Computed properties of LaAlTe3 (P3m1)

The formula and the starting structure were drawn at random, so another structure may well be more stable.

How was it computed?
PBE+D3(BJ): plane-wave DFT (VASP), gave the structure
G0W0@PBE: many-body GW (VASP), at the PBE+D3(BJ) geometry
LDA+SOC: plane-wave DFT (GPAW), at the PBE+D3(BJ) geometry

Computing times, on virtual CPUs of a shared server
Method | k-points | One run
PBE+D3(BJ) (VASP) | 6×6×2 | not given
LDA+SOC (GPAW) | 6×6×2 | 65 s on 2 CPUs
r2SCAN+D3(BJ) (GPAW) | 6×6×2 | 14 min on 2 CPUs
B3PW91 (PySCF) | 4×4×1 | not given
G0W0@PBE (VASP) | 3×3×1 | not given
One run is the wall time to compute the 5-atom cell from scratch, at fixed geometry with those k-points, plus any analysis of its bands, orbitals and charges, which differs between methods.

The G0W0@PBE gap is rough, as its k-mesh is coarse.

What does the calculation predict?
Band gap (eV): PBE+D3(BJ) gives 0.53, G0W0@PBE gives 1.03, LDA+SOC gives 0.14
Formation energy (eV/atom): PBE+D3(BJ) gives −0.832
Volume per atom (Å³): PBE+D3(BJ) gives 34.74
Bulk modulus (GPa): PBE+D3(BJ) gives 29
Harmonic-mean electron mass (m_e): PBE+D3(BJ) gives 0.172
Harmonic-mean hole mass (m_e): PBE+D3(BJ) gives 0.53

In PBE+D3(BJ) the gap is direct; the valence edge is mainly Te p; the conduction edge is mainly Al s, Te p and Te s. The hybrid B3PW91 in the program PySCF disagrees on the band gap, giving 1.42 eV.

What is known of its stability?
At 0 K, PBE+D3(BJ) finds no imaginary vibration at the zone centre.

Where are the atoms?
The crystal is trigonal (P3m1). Its primitive cell in POSCAR format:
LaAlTe3
1.0
4.3748 0 0
-2.1874 3.7887 0
0 0 10.4794
Al Te La
1 3 1
Direct
0 0 0.6111
0.6667 0.3333 0.0025
0 0 0.3662
0.3333 0.6667 0.7148
0.3333 0.6667 0.173

La has 6 Te at 3.09 to 3.24 Å; Al has 4 Te at 2.57 to 2.75 Å.